Relaxed structures from a DFT study of B on C's site at the C core of the basal 90° Shockley partial in SiC (P63mc)

They can include metastable forms and reference structures, such as a clean host or a free molecule. Learned potentials proposed many of the starting structures, and made any amorphous part.

The defect in the dipole's cell (BC447Si448, charge -1), relaxed in r2SCAN:
896
Lattice="19.5304 -20.1947 -1.4829 17.7455 20.1947 1.5496 0 0 12.3107" pbc="T T T"
C 7.003 -2.985 -0.078
Si 5.33 -2.253 -0.099
C 19.103 -17.97 -0.036
Si 20.903 -17.346 -0.035
C 20.984 -15.451 -0.011
C 15.689 -15.425 -0.016
Si 17.464 -14.802 -0.009
Si 22.778 -14.828 -0.003
C 17.499 -12.908 0.012
C 22.815 -12.921 0.023
Si 15.737 -12.276 0.013
Si 21.042 -12.287 0.021
Si 26.389 -12.314 0.047
C 10.429 -10.419 0.023
C 15.736 -10.397 0.032
C 21.052 -10.391 0.04
Si 13.962 -9.778 0.032
Si 19.272 -9.76 0.04
Si 24.619 -9.747 0.05
C 8.647 -7.955 0.005
Si 10.42 -7.356 0.036
C 31.812 -5.315 0.027
Si 6.934 -4.851 -0.033
Si 28.179 -4.575 0.036
C 33.735 -2.811 -0.009
C 28.169 -2.601 0.001
Si 31.967 -2.15 -0.024
C 26.399 -10.394 0.053
C 13.941 -7.901 0.05
C 19.25 -7.863 0.06
C 24.615 -7.829 0.065
C 29.973 -7.822 0.052
Si 15.694 -7.257 0.059
Si 21.021 -7.23 0.066
Si 26.399 -7.177 0.067
C 10.412 -5.513 0.06
C 15.643 -5.375 0.084
C 20.968 -5.339 0.088
C 26.383 -5.255 0.081
Si 12.133 -4.812 0.08
Si 17.39 -4.726 0.09
Si 22.736 -4.693 0.095
C 12.077 -2.928 0.127
C 17.278 -2.835 0.115
C 22.621 -2.799 0.126
Si 10.307 -2.395 0.143
Si 15.479 -2.216 0.123
Si 20.792 -2.187 0.12
Si 26.225 -2.075 0.132
C 20.578 -0.304 0.139
Si 18.77 0.323 0.129
C 15.267 -0.332 0.157
Si 13.436 0.282 0.197
Si 24.047 0.369 0.196
C 25.842 -0.221 0.301
C 9.886 -0.571 0.486
C 8.293 -0.554 1.119
C 29.621 -0.195 1.302
Si 7.885 -2.39 1.443
C 2.92 -0.318 1.417
Si 4.748 0.291 1.372
Si 31.411 0.386 1.423
C 4.935 2.185 1.434
Si 6.78 2.768 1.442
Si 18.246 -17.333 1.505
C 23.656 -15.47 1.533
C 18.328 -15.441 1.526
Si 14.834 -14.777 1.527
Si 20.112 -14.813 1.532
C 14.857 -12.895 1.549
Si 13.092 -12.272 1.55
Si 7.767 -7.35 1.537
C 7.778 -5.498 1.521
C 4.431 -2.878 1.451
C 30.998 -2.758 1.529
Si 2.711 -2.214 1.452
Si 34.669 -2.185 1.524
Si 29.209 -2.051 1.5
C 34.878 -0.291 1.487
Si 36.683 0.333 1.499
C 31.587 2.274 1.497
Si 33.361 2.881 1.51
Si 28.167 3.019 1.525
C 6.819 4.68 1.498
C 28.179 4.867 1.54
Si 29.949 5.45 1.538
Si 10.43 10.44 1.544
C 15.8 12.311 1.53
C 21.099 12.282 1.534
Si 17.585 12.932 1.527
Si 22.871 12.887 1.535
Si 12.242 12.976 1.528
C 17.643 14.825 1.505
C 22.906 14.761 1.511
Si 14.099 15.486 1.502
Si 19.436 15.452 1.5
C 19.552 17.349 1.469
Si 17.811 17.996 1.469
C 20.151 -12.913 1.555
C 25.488 -12.943 1.579
Si 18.383 -12.283 1.555
Si 23.713 -12.295 1.568
C 13.088 -10.408 1.567
C 18.388 -10.394 1.575
C 23.725 -10.388 1.584
Si 11.313 -9.807 1.565
Si 16.613 -9.764 1.575
Si 21.942 -9.754 1.583
Si 27.291 -9.746 1.595
C 11.302 -7.948 1.575
C 16.588 -7.875 1.595
C 21.927 -7.85 1.602
C 27.296 -7.816 1.602
Si 13.052 -7.295 1.59
Si 18.35 -7.242 1.602
Si 23.706 -7.209 1.607
Si 29.079 -7.169 1.59
C 13.017 -5.422 1.616
C 18.295 -5.355 1.625
C 23.665 -5.31 1.628
C 29.092 -5.234 1.577
Si 9.541 -4.915 1.597
Si 14.749 -4.749 1.627
Si 20.052 -4.713 1.631
Si 30.924 -4.659 1.563
Si 25.445 -4.645 1.631
C 21.25 2.229 1.646
C 26.431 2.388 1.638
Si 12.304 2.769 1.648
Si 17.702 2.837 1.641
Si 22.987 2.876 1.645
C 12.238 4.676 1.605
C 17.617 4.727 1.612
C 22.922 4.759 1.611
Si 8.627 5.29 1.563
Si 14.02 5.332 1.603
Si 19.38 5.365 1.607
Si 24.664 5.43 1.596
C 8.636 7.225 1.557
C 13.993 7.242 1.579
C 19.341 7.258 1.583
C 24.643 7.299 1.577
C 29.954 7.318 1.558
Si 12.204 7.865 1.57
Si 17.559 7.88 1.579
Si 22.869 7.894 1.579
Si 28.18 7.92 1.562
C 12.207 9.781 1.551
C 17.551 9.772 1.557
C 22.856 9.764 1.562
Si 15.777 10.408 1.551
Si 21.089 10.397 1.556
Si 26.397 10.38 1.565
C 9.553 -3.088 1.662
C 14.65 -2.858 1.659
C 19.935 -2.821 1.656
C 25.351 -2.746 1.669
Si 12.861 -2.256 1.675
Si 18.125 -2.201 1.655
Si 23.486 -2.157 1.669
C 17.926 -0.315 1.671
C 23.22 -0.279 1.721
Si 16.111 0.31 1.684
Si 21.419 0.338 1.682
C 10.512 2.09 1.655
C 15.942 2.204 1.651
C 12.582 -0.373 1.762
Si 10.703 0.187 1.902
Si 26.623 0.543 1.883
Si 7.491 0.204 2.751
Si 28.833 0.547 2.806
C 5.612 -0.36 2.88
C 19.102 -17.97 3.042
Si 20.902 -17.346 3.043
Si 6.935 -4.852 3.045
C 7.007 -2.982 2.996
Si 5.331 -2.254 2.976
C 32.236 -0.263 2.976
Si 2.069 0.321 2.961
Si 34.035 0.349 3.021
C 7.684 2.107 2.973
C 2.239 2.213 2.983
C 34.205 2.239 3.047
C 29.009 2.394 3.042
Si 4.057 2.826 2.979
Si 30.768 2.943 3.043
Si 5.931 5.333 3.037
C 14.975 14.842 3.045
C 20.287 14.806 3.045
Si 22.07 15.422 3.041
Si 16.779 15.466 3.04
C 16.893 17.363 3.014
C 20.983 -15.45 3.067
C 15.689 -15.425 3.062
Si 17.464 -14.802 3.068
Si 22.778 -14.827 3.075
C 17.499 -12.908 3.09
C 22.815 -12.92 3.101
Si 15.737 -12.276 3.091
Si 21.042 -12.287 3.099
Si 26.389 -12.313 3.125
C 10.429 -10.419 3.1
C 15.736 -10.397 3.11
C 21.052 -10.391 3.118
C 26.399 -10.394 3.13
Si 13.962 -9.778 3.109
Si 19.272 -9.76 3.118
Si 24.619 -9.747 3.128
C 8.648 -7.955 3.082
C 13.941 -7.901 3.127
C 19.25 -7.863 3.138
C 24.615 -7.829 3.143
C 29.973 -7.822 3.13
Si 10.42 -7.356 3.113
Si 15.695 -7.257 3.137
Si 21.021 -7.23 3.144
Si 26.399 -7.177 3.144
C 10.411 -5.51 3.135
C 31.812 -5.315 3.104
Si 28.179 -4.575 3.114
C 33.734 -2.811 3.069
C 28.169 -2.601 3.079
Si 31.967 -2.15 3.054
Si 9.546 2.693 3.142
C 9.527 4.632 3.12
C 14.937 4.712 3.149
C 25.546 4.83 3.136
C 30.813 4.815 3.071
Si 11.32 5.297 3.133
Si 16.71 5.354 3.145
Si 22.031 5.381 3.145
Si 27.301 5.465 3.09
C 11.311 7.224 3.111
C 16.672 7.253 3.121
C 21.997 7.266 3.122
C 27.295 7.324 3.099
Si 9.531 7.868 3.095
Si 14.885 7.873 3.115
Si 20.22 7.883 3.119
Si 25.52 7.912 3.112
C 9.537 9.793 3.084
C 14.883 9.774 3.093
C 20.208 9.767 3.098
C 25.511 9.77 3.105
Si 13.105 10.418 3.087
Si 18.439 10.404 3.092
Si 23.738 10.385 3.098
C 13.127 12.331 3.07
C 18.457 12.299 3.07
C 23.739 12.257 3.079
Si 14.92 12.945 3.065
Si 20.234 12.919 3.068
C 15.644 -5.374 3.161
C 20.968 -5.339 3.166
C 26.383 -5.255 3.159
Si 12.136 -4.815 3.159
Si 17.39 -4.726 3.167
Si 22.736 -4.693 3.173
C 12.081 -2.931 3.206
C 17.277 -2.834 3.192
C 22.621 -2.799 3.203
Si 10.314 -2.404 3.228
Si 15.478 -2.217 3.2
Si 20.793 -2.187 3.197
Si 26.225 -2.075 3.21
C 15.259 -0.332 3.23
C 20.58 -0.304 3.217
Si 18.773 0.323 3.207
C 13.249 2.174 3.199
C 18.608 2.216 3.183
C 23.868 2.259 3.191
Si 15.02 2.818 3.184
Si 20.358 2.851 3.18
Si 25.57 2.969 3.175
C 20.277 4.737 3.151
Si 13.427 0.28 3.275
Si 24.047 0.369 3.274
C 25.842 -0.22 3.379
C 9.892 -0.572 3.536
C 8.303 -0.559 4.183
C 29.621 -0.195 4.38
Si 4.759 0.291 4.446
C 4.433 -2.877 4.527
Si 7.889 -2.393 4.522
Si 2.712 -2.214 4.529
C 2.926 -0.318 4.49
Si 31.411 0.386 4.501
C 4.937 2.185 4.509
Si 6.782 2.766 4.521
C 19.55 17.348 4.548
Si 17.809 17.996 4.548
C 18.001 19.892 4.522
Si 18.246 -17.333 4.583
C 23.657 -15.47 4.61
C 18.328 -15.441 4.604
Si 14.834 -14.777 4.605
Si 20.112 -14.812 4.61
C 14.857 -12.895 4.626
C 20.151 -12.913 4.633
Si 13.092 -12.273 4.627
Si 18.383 -12.283 4.633
Si 23.714 -12.296 4.646
C 13.088 -10.408 4.644
Si 11.313 -9.808 4.641
Si 7.767 -7.351 4.615
C 7.779 -5.498 4.598
Si 30.924 -4.659 4.64
C 30.998 -2.758 4.606
Si 34.669 -2.185 4.602
Si 29.208 -2.051 4.577
C 34.877 -0.291 4.565
Si 36.681 0.333 4.577
C 31.587 2.274 4.574
Si 33.361 2.881 4.588
Si 28.167 3.019 4.602
C 6.82 4.679 4.574
C 28.179 4.867 4.618
Si 8.627 5.291 4.639
Si 29.949 5.45 4.615
C 8.636 7.225 4.633
C 29.955 7.318 4.635
Si 12.204 7.866 4.647
Si 28.18 7.92 4.639
C 12.207 9.781 4.628
C 17.551 9.772 4.635
C 22.856 9.764 4.64
Si 10.43 10.44 4.622
Si 15.777 10.408 4.628
Si 21.089 10.397 4.634
Si 26.397 10.379 4.642
C 15.8 12.311 4.607
C 21.099 12.282 4.611
Si 17.585 12.932 4.605
Si 22.872 12.887 4.612
Si 12.242 12.976 4.606
C 17.643 14.824 4.583
C 22.907 14.761 4.589
Si 14.099 15.486 4.58
Si 19.435 15.452 4.578
C 25.489 -12.944 4.656
C 18.388 -10.394 4.652
C 23.725 -10.388 4.662
Si 16.613 -9.764 4.653
Si 21.942 -9.755 4.661
Si 27.291 -9.746 4.673
C 11.303 -7.95 4.65
C 16.588 -7.875 4.673
C 21.928 -7.85 4.68
C 27.296 -7.817 4.68
Si 13.052 -7.296 4.668
Si 18.35 -7.242 4.68
Si 23.706 -7.209 4.685
Si 29.079 -7.169 4.667
C 13.018 -5.425 4.693
C 18.294 -5.355 4.702
C 23.665 -5.31 4.705
C 29.092 -5.234 4.654
Si 9.542 -4.918 4.676
Si 14.749 -4.75 4.705
Si 20.052 -4.713 4.709
Si 25.445 -4.645 4.709
C 9.557 -3.09 4.737
C 14.651 -2.858 4.737
C 19.935 -2.821 4.733
C 25.351 -2.746 4.746
Si 18.124 -2.201 4.732
Si 23.486 -2.157 4.747
C 17.925 -0.315 4.746
C 10.512 2.089 4.724
C 15.942 2.204 4.727
C 21.25 2.229 4.724
C 26.431 2.388 4.716
Si 12.304 2.768 4.725
Si 17.702 2.837 4.718
Si 22.987 2.876 4.723
C 12.238 4.676 4.682
C 17.617 4.727 4.689
C 22.922 4.76 4.688
Si 14.021 5.332 4.681
Si 19.38 5.365 4.685
Si 24.664 5.43 4.673
C 13.993 7.242 4.657
C 19.34 7.258 4.661
C 24.643 7.299 4.655
Si 17.559 7.88 4.656
Si 22.869 7.894 4.657
Si 12.864 -2.257 4.757
C 12.58 -0.374 4.839
C 23.22 -0.279 4.799
Si 16.109 0.309 4.759
Si 21.419 0.338 4.76
Si 10.699 0.184 4.975
Si 26.623 0.543 4.96
Si 7.496 0.203 5.831
Si 28.833 0.547 5.883
C 5.616 -0.36 5.955
Si 2.071 0.321 6.036
C 7.69 2.106 6.048
C 19.103 -17.97 6.12
Si 20.903 -17.346 6.121
C 20.984 -15.451 6.145
C 15.689 -15.425 6.14
Si 17.464 -14.802 6.146
Si 6.935 -4.854 6.123
C 7.008 -2.984 6.071
C 33.734 -2.811 6.147
Si 5.334 -2.254 6.054
Si 31.967 -2.15 6.132
C 32.236 -0.263 6.054
Si 34.035 0.349 6.099
C 2.24 2.213 6.059
C 34.205 2.239 6.125
C 29.009 2.394 6.119
Si 4.059 2.825 6.056
Si 30.768 2.943 6.121
C 30.813 4.815 6.149
Si 5.933 5.33 6.115
C 13.127 12.331 6.147
C 18.457 12.299 6.147
Si 14.92 12.945 6.143
Si 20.235 12.919 6.146
C 14.975 14.842 6.122
C 20.288 14.806 6.122
Si 22.071 15.422 6.119
Si 16.778 15.466 6.118
C 16.893 17.363 6.092
Si 22.779 -14.828 6.153
C 17.499 -12.908 6.168
C 22.815 -12.921 6.179
Si 15.737 -12.276 6.169
Si 21.043 -12.287 6.176
Si 26.39 -12.315 6.202
C 10.429 -10.419 6.178
C 15.736 -10.397 6.187
C 21.052 -10.391 6.195
C 26.399 -10.394 6.208
Si 13.962 -9.779 6.187
Si 19.272 -9.76 6.196
Si 24.62 -9.748 6.205
C 8.647 -7.956 6.16
C 13.941 -7.902 6.204
C 19.25 -7.863 6.215
C 24.615 -7.83 6.221
C 29.973 -7.822 6.207
Si 10.421 -7.361 6.189
Si 15.694 -7.257 6.214
Si 21.021 -7.231 6.222
Si 26.399 -7.177 6.222
C 10.415 -5.519 6.209
C 15.644 -5.375 6.239
C 20.968 -5.339 6.243
C 26.383 -5.255 6.236
C 31.812 -5.315 6.182
Si 12.136 -4.817 6.238
Si 17.39 -4.726 6.245
Si 28.179 -4.575 6.192
C 28.169 -2.601 6.156
Si 9.554 2.702 6.217
C 9.527 4.638 6.192
C 14.938 4.713 6.226
C 20.277 4.737 6.229
C 25.546 4.83 6.213
Si 11.322 5.3 6.211
Si 16.71 5.354 6.222
Si 22.031 5.381 6.223
Si 27.301 5.465 6.168
C 11.312 7.226 6.188
C 16.673 7.253 6.198
C 21.996 7.266 6.199
C 27.295 7.324 6.176
Si 9.531 7.867 6.173
Si 14.886 7.874 6.192
Si 20.22 7.883 6.196
Si 25.52 7.911 6.189
C 9.537 9.792 6.161
C 14.883 9.775 6.171
C 20.208 9.767 6.176
C 25.511 9.77 6.182
Si 13.105 10.418 6.165
Si 18.439 10.404 6.17
Si 23.738 10.385 6.176
C 23.739 12.256 6.156
Si 22.736 -4.693 6.251
C 12.084 -2.935 6.283
C 17.278 -2.835 6.269
C 22.621 -2.799 6.281
Si 10.317 -2.405 6.309
Si 15.479 -2.217 6.279
Si 20.792 -2.187 6.275
Si 26.225 -2.075 6.288
C 15.263 -0.332 6.303
C 20.578 -0.304 6.294
Si 18.77 0.323 6.284
C 13.251 2.175 6.273
C 18.607 2.215 6.261
C 23.868 2.259 6.269
Si 15.02 2.819 6.26
Si 20.357 2.851 6.258
Si 25.57 2.969 6.253
Si 13.431 0.279 6.353
Si 24.047 0.369 6.351
C 25.842 -0.22 6.456
C 9.897 -0.57 6.592
C 8.308 -0.57 7.253
C 29.621 -0.195 7.458
Si 4.758 0.291 7.521
C 4.435 -2.877 7.603
Si 7.901 -2.398 7.597
Si 2.714 -2.213 7.605
C 2.924 -0.318 7.564
C 34.878 -0.291 7.643
Si 31.411 0.386 7.579
C 4.939 2.184 7.585
Si 6.786 2.76 7.6
C 19.551 17.349 7.625
Si 17.81 17.996 7.625
C 18.002 19.892 7.597
Si 18.246 -17.333 7.661
C 23.658 -15.471 7.688
C 18.329 -15.441 7.682
Si 14.834 -14.777 7.682
Si 20.112 -14.813 7.687
C 14.857 -12.895 7.704
C 20.151 -12.913 7.71
C 25.489 -12.944 7.733
Si 13.092 -12.272 7.705
Si 18.384 -12.283 7.711
Si 23.714 -12.296 7.723
C 13.088 -10.408 7.722
C 18.388 -10.394 7.73
C 23.725 -10.389 7.739
Si 11.313 -9.808 7.72
Si 16.613 -9.764 7.731
Si 21.942 -9.755 7.739
C 11.302 -7.95 7.73
Si 7.765 -7.353 7.693
Si 13.052 -7.297 7.745
Si 29.079 -7.17 7.745
C 7.776 -5.504 7.675
C 29.092 -5.234 7.732
Si 9.542 -4.93 7.747
Si 30.924 -4.659 7.718
C 30.998 -2.758 7.684
Si 34.669 -2.185 7.679
Si 29.208 -2.051 7.655
Si 36.683 0.333 7.655
C 31.586 2.274 7.652
Si 33.361 2.881 7.666
Si 28.167 3.019 7.68
C 6.822 4.676 7.652
C 28.179 4.867 7.695
Si 8.631 5.286 7.719
Si 29.949 5.45 7.693
C 8.637 7.223 7.711
C 13.995 7.245 7.734
C 19.341 7.258 7.739
C 24.643 7.299 7.732
C 29.955 7.318 7.713
Si 12.205 7.866 7.725
Si 17.559 7.88 7.734
Si 22.869 7.893 7.734
Si 28.18 7.92 7.717
C 12.207 9.782 7.706
C 17.551 9.772 7.712
C 22.856 9.764 7.717
Si 10.43 10.44 7.699
Si 15.777 10.409 7.706
Si 21.089 10.397 7.711
Si 26.397 10.378 7.72
C 15.8 12.311 7.685
C 21.099 12.282 7.689
Si 17.585 12.932 7.682
Si 22.872 12.887 7.69
Si 12.242 12.976 7.684
C 17.643 14.824 7.66
C 22.907 14.761 7.666
Si 14.099 15.486 7.658
Si 19.435 15.452 7.656
Si 27.292 -9.746 7.75
C 16.587 -7.875 7.75
C 21.928 -7.85 7.757
C 27.296 -7.817 7.757
Si 18.35 -7.242 7.757
Si 23.706 -7.209 7.763
C 13.018 -5.428 7.771
C 18.294 -5.355 7.78
C 23.665 -5.31 7.783
Si 14.748 -4.75 7.783
Si 20.052 -4.713 7.787
Si 25.444 -4.645 7.786
C 9.557 -3.119 7.798
C 14.652 -2.859 7.814
C 19.934 -2.821 7.811
C 25.351 -2.746 7.824
Si 12.863 -2.254 7.836
Si 18.124 -2.201 7.811
Si 23.486 -2.157 7.824
C 17.923 -0.316 7.824
Si 16.106 0.309 7.837
Si 21.418 0.338 7.838
C 10.523 2.119 7.776
C 15.94 2.203 7.805
C 21.25 2.229 7.802
C 26.431 2.388 7.793
Si 12.303 2.777 7.795
Si 17.7 2.837 7.796
Si 22.987 2.876 7.801
C 12.244 4.684 7.759
C 17.616 4.727 7.767
C 22.922 4.759 7.766
Si 14.022 5.335 7.759
Si 19.379 5.365 7.763
Si 24.664 5.43 7.751
C 12.593 -0.372 7.907
C 23.22 -0.279 7.876
Si 10.7 0.199 8.048
Si 26.623 0.543 8.038
Si 7.515 0.196 8.931
C 5.606 -0.359 9.025
Si 28.833 0.547 8.961
C 7.015 -2.977 9.149
Si 5.338 -2.249 9.128
C 32.236 -0.263 9.132
Si 2.073 0.32 9.114
C 7.693 2.104 9.127
C 2.241 2.213 9.137
Si 4.061 2.823 9.133
C 19.103 -17.97 9.197
Si 20.904 -17.347 9.198
C 20.984 -15.451 9.222
C 15.689 -15.425 9.217
Si 17.464 -14.802 9.224
Si 22.779 -14.829 9.23
C 17.499 -12.908 9.245
Si 15.737 -12.276 9.246
C 8.647 -7.957 9.238
Si 6.939 -4.848 9.2
C 33.735 -2.811 9.225
C 28.169 -2.601 9.234
Si 31.967 -2.15 9.209
Si 34.036 0.349 9.176
C 34.205 2.239 9.202
C 29.009 2.394 9.197
Si 30.768 2.943 9.199
C 30.813 4.815 9.226
Si 5.934 5.33 9.191
Si 27.301 5.465 9.245
C 9.537 9.792 9.239
C 14.883 9.775 9.249
Si 13.105 10.418 9.242
Si 18.439 10.404 9.247
C 13.127 12.331 9.225
C 18.457 12.3 9.225
C 23.737 12.255 9.234
Si 14.92 12.945 9.221
Si 20.235 12.919 9.223
C 14.975 14.842 9.2
C 20.288 14.807 9.2
Si 22.072 15.423 9.196
Si 16.779 15.466 9.195
C 16.893 17.363 9.169
C 22.815 -12.921 9.256
Si 21.043 -12.287 9.254
Si 26.39 -12.315 9.28
C 10.429 -10.419 9.256
C 15.736 -10.397 9.265
C 21.052 -10.391 9.273
C 26.399 -10.395 9.285
Si 13.962 -9.778 9.265
Si 19.272 -9.76 9.273
Si 24.62 -9.748 9.283
C 13.94 -7.901 9.283
C 19.25 -7.863 9.293
C 24.615 -7.83 9.298
C 29.973 -7.822 9.285
Si 10.419 -7.357 9.269
Si 15.694 -7.257 9.292
Si 21.021 -7.231 9.299
Si 26.399 -7.177 9.3
C 10.411 -5.514 9.292
C 15.643 -5.375 9.317
C 20.968 -5.339 9.321
C 26.383 -5.255 9.314
C 31.812 -5.315 9.26
Si 12.136 -4.817 9.314
Si 17.389 -4.726 9.323
Si 22.736 -4.693 9.328
Si 28.179 -4.575 9.269
C 17.277 -2.835 9.348
C 18.606 2.215 9.339
C 23.867 2.259 9.346
Si 9.561 2.678 9.292
Si 15.015 2.818 9.338
Si 20.356 2.851 9.335
Si 25.57 2.969 9.33
C 9.532 4.629 9.274
C 14.938 4.713 9.304
C 20.277 4.737 9.306
C 25.546 4.83 9.291
Si 11.322 5.298 9.288
Si 16.71 5.354 9.3
Si 22.031 5.381 9.301
C 11.312 7.225 9.266
C 16.673 7.254 9.276
C 21.996 7.266 9.277
C 27.295 7.324 9.254
Si 9.532 7.866 9.251
Si 14.886 7.875 9.27
Si 20.22 7.883 9.274
Si 25.52 7.911 9.267
C 20.208 9.767 9.254
C 25.511 9.77 9.26
Si 23.737 10.384 9.254
C 12.087 -2.944 9.359
C 22.62 -2.799 9.359
Si 10.313 -2.403 9.368
Si 15.477 -2.217 9.356
Si 20.792 -2.187 9.353
Si 26.224 -2.075 9.366
C 15.26 -0.332 9.384
C 20.578 -0.304 9.372
Si 13.424 0.281 9.427
Si 18.769 0.322 9.362
Si 24.047 0.369 9.429
C 13.244 2.177 9.352
C 25.841 -0.221 9.534
B 9.794 -0.534 9.681
C 8.207 -0.545 10.419
C 29.621 -0.195 10.535
C 2.925 -0.319 10.645
Si 4.76 0.287 10.598
Si 18.246 -17.333 10.738
C 4.436 -2.876 10.681
Si 7.888 -2.374 10.685
Si 2.714 -2.214 10.683
Si 29.209 -2.051 10.733
C 34.878 -0.291 10.72
Si 36.683 0.333 10.732
Si 31.411 0.386 10.657
C 4.94 2.182 10.664
C 31.587 2.274 10.73
Si 6.787 2.762 10.674
Si 33.361 2.881 10.743
C 6.822 4.677 10.729
C 17.644 14.825 10.738
C 22.909 14.763 10.744
Si 14.099 15.486 10.735
Si 19.436 15.452 10.733
C 19.552 17.349 10.702
Si 17.811 17.996 10.702
C 18.004 19.891 10.675
C 23.658 -15.471 10.765
C 18.329 -15.441 10.759
Si 14.834 -14.777 10.76
Si 20.112 -14.813 10.764
C 14.857 -12.895 10.782
C 20.151 -12.913 10.788
C 25.489 -12.944 10.811
Si 13.092 -12.272 10.783
Si 18.384 -12.283 10.788
Si 23.714 -12.296 10.801
C 13.088 -10.408 10.8
C 18.388 -10.394 10.808
C 23.725 -10.388 10.817
Si 11.313 -9.807 10.798
Si 16.613 -9.764 10.808
Si 21.942 -9.755 10.816
Si 27.291 -9.746 10.828
C 11.302 -7.949 10.809
C 16.587 -7.875 10.828
C 21.928 -7.85 10.835
C 27.296 -7.817 10.835
Si 7.766 -7.351 10.77
Si 13.052 -7.296 10.825
Si 18.35 -7.242 10.835
Si 23.706 -7.209 10.84
Si 29.079 -7.17 10.823
C 7.775 -5.501 10.753
C 29.092 -5.234 10.81
Si 9.538 -4.916 10.833
Si 30.924 -4.659 10.796
C 30.998 -2.758 10.762
Si 34.669 -2.185 10.757
Si 28.167 3.019 10.758
C 12.243 4.682 10.838
C 17.616 4.727 10.845
C 22.922 4.759 10.844
C 28.179 4.867 10.773
Si 8.63 5.285 10.794
Si 14.022 5.335 10.836
Si 19.379 5.365 10.84
Si 24.664 5.43 10.829
Si 29.949 5.45 10.771
C 8.637 7.223 10.789
C 13.995 7.244 10.812
C 19.341 7.258 10.816
C 24.643 7.299 10.81
C 29.955 7.318 10.791
Si 12.205 7.866 10.803
Si 17.559 7.88 10.812
Si 22.869 7.893 10.812
Si 28.18 7.92 10.795
C 12.207 9.781 10.784
C 17.551 9.772 10.79
C 22.856 9.764 10.795
Si 10.43 10.44 10.777
Si 15.777 10.409 10.784
Si 21.089 10.397 10.789
Si 26.397 10.379 10.798
C 15.8 12.311 10.763
C 21.1 12.283 10.767
Si 17.585 12.932 10.76
Si 22.873 12.889 10.768
Si 12.242 12.976 10.761
C 13.018 -5.426 10.851
C 18.294 -5.355 10.858
C 23.665 -5.31 10.861
Si 14.748 -4.749 10.861
Si 20.052 -4.713 10.864
Si 25.444 -4.645 10.864
C 9.547 -3.099 10.898
C 14.65 -2.858 10.894
C 19.934 -2.821 10.889
C 25.351 -2.746 10.902
Si 12.86 -2.252 10.906
Si 18.124 -2.201 10.888
Si 23.486 -2.157 10.902
C 17.923 -0.316 10.903
Si 16.106 0.309 10.915
Si 21.418 0.338 10.915
C 10.524 2.115 10.899
C 15.939 2.204 10.883
C 21.25 2.229 10.879
C 26.431 2.388 10.871
Si 12.304 2.775 10.885
Si 17.7 2.837 10.873
Si 22.987 2.876 10.879
C 12.608 -0.37 11.002
C 23.22 -0.279 10.954
Si 10.717 0.193 11.141
Si 26.623 0.543 11.116
Si 7.461 0.2 11.995
Si 28.833 0.548 12.039
C 5.593 -0.359 12.127
C 32.236 -0.263 12.209
Si 2.072 0.32 12.192
C 7.681 2.108 12.211
C 2.241 2.212 12.215
Si 4.06 2.823 12.21
C 16.894 17.363 12.247
Si 34.036 0.349 12.254
C 34.205 2.239 12.28
C 29.009 2.394 12.275
Si 30.768 2.943 12.276
C 30.813 4.815 12.304
Si 5.933 5.331 12.268
Si 27.301 5.465 12.323
C 11.311 7.225 12.344
C 27.295 7.324 12.332
Si 9.531 7.866 12.328
Si 14.885 7.874 12.348
Si 25.52 7.911 12.345
C 9.537 9.792 12.317
C 14.883 9.775 12.327
C 20.208 9.767 12.331
C 25.511 9.77 12.338
Si 13.105 10.418 12.32
Si 18.439 10.404 12.325
Si 23.737 10.385 12.331
C 13.127 12.331 12.303
C 18.457 12.3 12.303
C 23.738 12.255 12.312
Si 14.92 12.945 12.298
Si 20.235 12.919 12.301
C 14.975 14.842 12.278
C 20.289 14.807 12.277
Si 22.072 15.424 12.274
Si 16.779 15.466 12.273
C 13.252 2.176 12.435
C 18.607 2.216 12.416
C 23.868 2.259 12.424
Si 9.547 2.694 12.376
Si 15.02 2.819 12.418
Si 20.357 2.851 12.413
Si 25.57 2.969 12.408
C 9.526 4.635 12.356
C 14.938 4.714 12.382
C 20.277 4.737 12.384
C 25.546 4.83 12.369
Si 11.32 5.298 12.366
Si 16.71 5.354 12.378
Si 22.031 5.381 12.378
C 16.673 7.254 12.354
C 21.996 7.266 12.355
Si 20.22 7.883 12.352
C 18.003 19.891 13.753
